Relaxed crystal structures

Ga4SiC4 (P63mc), relaxed in HSE06:
{"group": "P6_3mc", "cell": {"a": 3.3, "c": 22.651}, "sites": [["Ga", "2a", 0, 0, 0], ["Ga", "2b", "1/3", "2/3", 0.0936], ["Ga", "2b", "1/3", "2/3", 0.3066], ["Ga", "2b", "1/3", "2/3", 0.8974], ["Si", "2a", 0, 0, 0.1932], ["C", "2a", 0, 0, 0.1102], ["C", "2a", 0, 0, 0.3519], ["C", "2b", "1/3", "2/3", 0.219], ["C", "2b", "1/3", "2/3", 0.9848]]}

Ga4GeC4 (P63mc), relaxed in HSE06:
{"group": "P6_3mc", "cell": {"a": 3.334, "c": 22.896}, "sites": [["Ga", "2a", 0, 0, 0], ["Ga", "2b", "1/3", "2/3", 0.0925], ["Ga", "2b", "1/3", "2/3", 0.3095], ["Ga", "2b", "1/3", "2/3", 0.8989], ["Ge", "2a", 0, 0, 0.1952], ["C", "2a", 0, 0, 0.1081], ["C", "2a", 0, 0, 0.3539], ["C", "2b", "1/3", "2/3", 0.2231], ["C", "2b", "1/3", "2/3", 0.9853]]}

Al4SnC4 (P63mc), relaxed in HSE06:
{"group": "P6_3mc", "cell": {"a": 3.385, "c": 22.541}, "sites": [["Al", "2a", 0, 0, 0], ["Al", "2b", "1/3", "2/3", 0.0804], ["Al", "2b", "1/3", "2/3", 0.3132], ["Al", "2b", "1/3", "2/3", 0.9006], ["Sn", "2a", 0, 0, 0.1923], ["C", "2a", 0, 0, 0.0958], ["C", "2a", 0, 0, 0.3568], ["C", "2b", "1/3", "2/3", 0.2279], ["C", "2b", "1/3", "2/3", 0.9855]]}

Al4GeC4 (P63mc), relaxed in HSE06:
{"group": "P6_3mc", "cell": {"a": 3.304, "c": 21.977}, "sites": [["Al", "2a", 0, 0, 0], ["Al", "2b", "1/3", "2/3", 0.0833], ["Al", "2b", "1/3", "2/3", 0.3068], ["Al", "2b", "1/3", "2/3", 0.8973], ["Ge", "2a", 0, 0, 0.1884], ["C", "2a", 0, 0, 0.0987], ["C", "2a", 0, 0, 0.3514], ["C", "2b", "1/3", "2/3", 0.2181], ["C", "2b", "1/3", "2/3", 0.9841]]}
